Relaxed structures: CuCo2Te4

One point defect at a time was put into CuCo2Te4: Cu-on-Co antisite; Te-on-Cu antisite; Cu interstitial. The perfect cell has 28 atoms. Its lattice was held, and the atoms relaxed.

CuCo2Te4 (I41/amd), relaxed in r2SCAN:
{"group": "I4_1/amd", "origin": 2, "cell": {"a": 7.568, "c": 10.703}, "sites": [["Co", "8d", 0, 0, 0.5], ["Cu", "4a", 0, 0.25, 0.875], ["Te", "16h", 0, 0.0244, 0.2618]]}

CuCo2Te4 (I41/amd), relaxed in PBEsol:
{"group": "I4_1/amd", "origin": 2, "cell": {"a": 7.48, "c": 10.578}, "sites": [["Co", "8d", 0, 0, 0.5], ["Cu", "4a", 0, 0.25, 0.875], ["Te", "16h", 0, 0.0252, 0.2623]]}

CuCo2Te4 (I41/amd), relaxed in r2SCAN+rVV10:
{"group": "I4_1/amd", "origin": 2, "cell": {"a": 7.53, "c": 10.649}, "sites": [["Co", "8d", 0, 0, 0.5], ["Cu", "4a", 0, 0.25, 0.875], ["Te", "16h", 0, 0.0239, 0.2616]]}

A neutral Cu-on-Co antisite in CuCo2Te4 (I41/amd), 28-atom cell, relaxed in r2SCAN:
{"group": "P2/m", "cell": {"a": 7.568, "b": 7.568, "c": 10.703, "beta": 90.0}, "sites": [["Co", "1b", 0, 0.5, 0], ["Co", "1c", 0, 0, 0.5], ["Co", "1e", 0.5, 0.5, 0], ["Co", "4o", 0.2476, 0.2497, 0.2488], ["Cu", "1g", 0.5, 0, 0.5], ["Cu", "2m", 0.2515, 0, 0.8763], ["Cu", "2n", 0.2501, 0.5, 0.6259], ["Te", "2m", 0.0215, 0, 0.2611], ["Te", "2m", 0.4703, 0, 0.2527], ["Te", "2n", 0.023, 0.5, 0.2361], ["Te", "2n", 0.4735, 0.5, 0.2374], ["Te", "4o", 0.2399, 0.2325, 0.4853], ["Te", "4o", 0.2498, 0.2754, 0.011]]}

A neutral Cu-on-Co antisite in CuCo2Te4 (I41/amd), 28-atom cell, relaxed in PBEsol:
{"group": "P2/m", "cell": {"a": 7.48, "b": 7.48, "c": 10.578, "beta": 90.0}, "sites": [["Co", "1b", 0, 0.5, 0], ["Co", "1c", 0, 0, 0.5], ["Co", "1e", 0.5, 0.5, 0], ["Co", "4o", 0.2482, 0.2498, 0.2488], ["Cu", "1g", 0.5, 0, 0.5], ["Cu", "2m", 0.25, 0, 0.8772], ["Cu", "2n", 0.2496, 0.5, 0.6263], ["Te", "2m", 0.0229, 0, 0.2616], ["Te", "2m", 0.4707, 0, 0.2516], ["Te", "2n", 0.0242, 0.5, 0.236], ["Te", "2n", 0.4733, 0.5, 0.2372], ["Te", "4o", 0.2402, 0.2321, 0.4852], ["Te", "4o", 0.2494, 0.2761, 0.0116]]}

A neutral Cu-on-Co antisite in CuCo2Te4 (I41/amd), 28-atom cell, relaxed in r2SCAN+rVV10:
{"group": "P2/m", "cell": {"a": 7.53, "b": 7.53, "c": 10.649, "beta": 90.0}, "sites": [["Co", "1b", 0, 0.5, 0], ["Co", "1c", 0, 0, 0.5], ["Co", "1e", 0.5, 0.5, 0], ["Co", "4o", 0.2475, 0.2498, 0.2488], ["Cu", "1g", 0.5, 0, 0.5], ["Cu", "2m", 0.2514, 0, 0.8763], ["Cu", "2n", 0.2505, 0.5, 0.6262], ["Te", "2m", 0.0211, 0, 0.2609], ["Te", "2m", 0.4708, 0, 0.2526], ["Te", "2n", 0.0224, 0.5, 0.2363], ["Te", "2n", 0.4738, 0.5, 0.2376], ["Te", "4o", 0.2401, 0.2329, 0.4856], ["Te", "4o", 0.2497, 0.2749, 0.0108]]}

A neutral Te-on-Cu antisite in CuCo2Te4 (I41/amd), 28-atom cell, relaxed in r2SCAN:
28
Lattice="0 -5.3517 -5.3517 0 -5.3517 5.3517 -10.7034 0 0" pbc="T T T"
Te -1.016 -4.366 -4.185
Te -9.436 -6.592 -4.091
Co -9.303 -4.033 -3.991
Te -3.886 -6.805 -3.877
Co -1.32 -6.798 -3.886
Cu -8.043 -8.045 -2.637
Te -3.883 -9.233 -1.448
Te -1.51 -6.872 -1.38
Co -4.078 -6.699 -1.374
Co -6.757 -3.978 -1.353
Te -9.265 -3.887 -1.445
Co -1.316 -9.398 -1.285
Te -6.65 -6.524 -1.25
Co -9.304 -1.341 -1.299
Te -9.443 -9.495 -1.189
Te -4.303 -4.221 -1.109
Te -1.018 -1.147 -0.966
Cu -5.341 -10.693 0.009
Cu -0.05 -5.352 0.02
Te -4.44 -6.368 1.038
Te -6.651 -4.08 1.193
Co -6.831 -6.637 1.305
Co -4.078 -3.956 1.369
Te -6.81 -9.197 1.455
Te -9.31 -6.832 1.501
Te -1.51 -3.952 1.54
Te -2.573 -7.813 2.479
Te -6.811 -6.786 3.866

A neutral Te-on-Cu antisite in CuCo2Te4 (I41/amd), 28-atom cell, relaxed in r2SCAN+rVV10:
28
Lattice="0 -5.3247 -5.3247 0 -5.3247 5.3247 -10.6494 0 0" pbc="T T T"
Te -9.387 -6.567 -4.062
Te -1.018 -4.359 -4.141
Co -9.257 -4.018 -3.967
Te -3.87 -6.766 -3.864
Co -1.315 -6.78 -3.849
Cu -8.003 -8.012 -2.617
Te -3.868 -9.19 -1.439
Te -1.503 -6.847 -1.355
Co -4.062 -6.663 -1.372
Co -6.714 -3.953 -1.352
Te -9.217 -3.873 -1.432
Co -1.312 -9.366 -1.263
Te -6.618 -6.486 -1.255
Co -9.257 -1.337 -1.287
Te -9.398 -9.45 -1.179
Te -4.257 -4.181 -1.124
Te -1.017 -1.163 -0.945
Cu -5.318 -10.637 0.008
Cu -0.048 -5.324 0.019
Te -4.431 -6.328 1.023
Te -6.618 -4.049 1.182
Co -6.807 -6.596 1.292
Te -6.774 -9.148 1.44
Co -4.062 -3.932 1.358
Te -9.274 -6.799 1.494
Te -1.503 -3.949 1.542
Te -2.525 -7.72 2.416
Te -6.774 -6.744 3.844

A neutral Cu interstitial in CuCo2Te4 (I41/amd), 28-atom cell, relaxed in r2SCAN:
{"group": "P2/m", "cell": {"a": 7.568, "b": 7.568, "c": 10.703, "beta": 90.0}, "sites": [["Co", "1b", 0, 0.5, 0], ["Co", "1c", 0, 0, 0.5], ["Co", "1e", 0.5, 0.5, 0], ["Co", "1g", 0.5, 0, 0.5], ["Co", "4o", 0.2488, 0.2513, 0.2513], ["Cu", "1d", 0.5, 0, 0], ["Cu", "2m", 0.2425, 0, 0.8711], ["Cu", "2n", 0.2506, 0.5, 0.6251], ["Te", "2m", 0.0261, 0, 0.2636], ["Te", "2m", 0.4736, 0, 0.2624], ["Te", "2n", 0.0234, 0.5, 0.2389], ["Te", "2n", 0.4752, 0.5, 0.2388], ["Te", "4o", 0.25, 0.226, 0.4889], ["Te", "4o", 0.2505, 0.2754, 0.0134]]}

A neutral Cu interstitial in CuCo2Te4 (I41/amd), 28-atom cell, relaxed in PBEsol:
{"group": "P2/m", "cell": {"a": 7.48, "b": 7.48, "c": 10.578, "beta": 90.0}, "sites": [["Co", "1b", 0, 0.5, 0], ["Co", "1c", 0, 0, 0.5], ["Co", "1e", 0.5, 0.5, 0], ["Co", "1g", 0.5, 0, 0.5], ["Co", "4o", 0.2495, 0.2515, 0.2514], ["Cu", "1d", 0.5, 0, 0], ["Cu", "2m", 0.2409, 0, 0.8708], ["Cu", "2n", 0.2502, 0.5, 0.6252], ["Te", "2m", 0.0284, 0, 0.2642], ["Te", "2m", 0.4736, 0, 0.2626], ["Te", "2n", 0.0246, 0.5, 0.2383], ["Te", "2n", 0.4749, 0.5, 0.2382], ["Te", "4o", 0.2502, 0.2252, 0.4887], ["Te", "4o", 0.2504, 0.2762, 0.0138]]}

A neutral Cu interstitial in CuCo2Te4 (I41/amd), 28-atom cell, relaxed in r2SCAN+rVV10:
{"group": "P2/m", "cell": {"a": 7.53, "b": 7.53, "c": 10.649, "beta": 90.0}, "sites": [["Co", "1b", 0, 0.5, 0], ["Co", "1c", 0, 0, 0.5], ["Co", "1e", 0.5, 0.5, 0], ["Co", "1g", 0.5, 0, 0.5], ["Co", "4o", 0.2491, 0.2512, 0.2512], ["Cu", "1d", 0.5, 0, 0], ["Cu", "2m", 0.242, 0, 0.871], ["Cu", "2n", 0.2505, 0.5, 0.6252], ["Te", "2m", 0.0263, 0, 0.2635], ["Te", "2m", 0.4747, 0, 0.2624], ["Te", "2n", 0.0232, 0.5, 0.2391], ["Te", "2n", 0.4759, 0.5, 0.2389], ["Te", "4o", 0.25, 0.2265, 0.4891], ["Te", "4o", 0.2502, 0.275, 0.013]]}
